Cu2HgAl2S5 (Cm)

This crystal was derived from Cu2HgIn2S5 (Cm; itself a constructed crystal) by replacing In by Al.

Method
r2SCAN: meta-GGA DFT (VASP), gave the structure
HSE06: hybrid DFT (VASP), at the r2SCAN geometry
PBEsol: plane-wave DFT (GPAW), relaxed for itself

Computing times, on virtual CPUs of a shared Intel Xeon server
Method | k-points | One run
r2SCAN (VASP) | 7×5×7 | not given
r2SCAN (GPAW) | 7×5×7 | 10 min on 8 CPUs
PBEsol (GPAW) | 7×5×7 | 4.1 min on 8 CPUs
TASK (GPAW) | 7×5×7 | 15 min on 4 CPUs
HSE06 (VASP) | 4×3×4 | not given
One run is the wall time to compute the 10-atom cell from scratch, at fixed geometry with those k-points, plus any analysis of its bands, orbitals and charges, which differs between methods.

Spin-orbit coupling is left out of the properties listed below, though the crystal holds Hg. The formation energy's elemental references include the S8 molecule.

Properties
Property | Method and value
Band gap (eV) | r2SCAN gives 0.83, HSE06 gives 1.68, PBEsol gives 0.49
Formation energy (eV/atom) | r2SCAN gives −0.801, PBEsol gives −0.691
Volume per atom (Å³) | r2SCAN gives 19.67, PBEsol gives 19.47
Harmonic-mean electron mass (m_e) | r2SCAN gives 0.239, PBEsol gives 0.165
Harmonic-mean hole mass (m_e) | r2SCAN gives 0.66, PBEsol gives 0.45

In r2SCAN the gap is direct; the valence edge is mainly Cu d and S p.

Stability
At 0 K, the machine-learned potential MACE-MPA-0 finds no imaginary vibration at the zone centre.

Structure
data_Cu2HgAl2S5
_symmetry_space_group_name_H-M 'Cm'
_symmetry_Int_Tables_number 8
_cell_length_a 19.844
_cell_length_b 3.77
_cell_length_c 5.456
_cell_angle_alpha 90
_cell_angle_beta 105.45
_cell_angle_gamma 90
loop_
_atom_site_label
_atom_site_fract_x
_atom_site_fract_y
_atom_site_fract_z
S1 0.0949 0 0.3709
S2 0.2857 0 0.5552
S3 0.5077 0 0.787
S4 0.6942 0 0.9561
S5 0.8924 0 0.0914
Cu1 0.0021 0 0.0111
Cu2 0.1901 0 0.2007
Al1 0.5979 0 0.6146
Al2 0.7893 0 0.801
Hg1 0.4048 0 0.4166